Relaxed structures: Cu3Sn with Au on 15 of 30 Cu sites and In on 5 of 10 Sn sites

The cell and atoms relaxed within their starting symmetry. The learned potential PET-MAD chose the sites of any additives.

The crystal (Au15Cu15In5Sn5), relaxed in r2SCAN:
{"group": "Pm", "cell": {"a": 5.707, "b": 4.475, "c": 25.873, "beta": 94.62}, "sites": [["Au", "1a", 0.0389, 0, 0.5631], ["Au", "1a", 0.1349, 0, 0.2597], ["Au", "1a", 0.2412, 0, 0.9679], ["Au", "1a", 0.3196, 0, 0.6613], ["Au", "1a", 0.4144, 0, 0.3722], ["Au", "1a", 0.607, 0, 0.7739], ["Au", "1a", 0.8575, 0, 0.1617], ["Au", "1b", 0.1633, 0.5, 0.8326], ["Au", "1b", 0.4038, 0.5, 0.2278], ["Au", "1b", 0.5869, 0.5, 0.6281], ["Au", "1b", 0.682, 0.5, 0.3398], ["Au", "1b", 0.7549, 0.5, 0.0392], ["Au", "1b", 0.8688, 0.5, 0.739], ["Au", "1b", 0.936, 0.5, 0.9384], ["Au", "1b", 0.9625, 0.5, 0.4372], ["Cu", "1a", 0.0288, 0, 0.0579], ["Cu", "1a", 0.1206, 0, 0.7714], ["Cu", "1a", 0.2214, 0, 0.462], ["Cu", "1a", 0.3781, 0, 0.1686], ["Cu", "1a", 0.4069, 0, 0.8625], ["Cu", "1a", 0.5557, 0, 0.5679], ["Cu", "1a", 0.739, 0, 0.9748], ["Cu", "1a", 0.93, 0, 0.3739], ["Cu", "1b", 0.0723, 0.5, 0.6264], ["Cu", "1b", 0.2326, 0.5, 0.0297], ["Cu", "1b", 0.4437, 0.5, 0.4322], ["Cu", "1b", 0.5993, 0.5, 0.1386], ["Cu", "1b", 0.6409, 0.5, 0.8332], ["Cu", "1b", 0.7803, 0.5, 0.5385], ["Cu", "1b", 0.8881, 0.5, 0.2255], ["In", "1a", 0.655, 0, 0.2708], ["In", "1a", 0.8379, 0, 0.6699], ["In", "1a", 0.9051, 0, 0.8684], ["In", "1b", 0.1628, 0.5, 0.329], ["In", "1b", 0.3551, 0.5, 0.7291], ["Sn", "1a", 0.5102, 0, 0.0702], ["Sn", "1a", 0.71, 0, 0.4704], ["Sn", "1b", 0.1085, 0.5, 0.1294], ["Sn", "1b", 0.2909, 0.5, 0.5299], ["Sn", "1b", 0.4551, 0.5, 0.928]]}
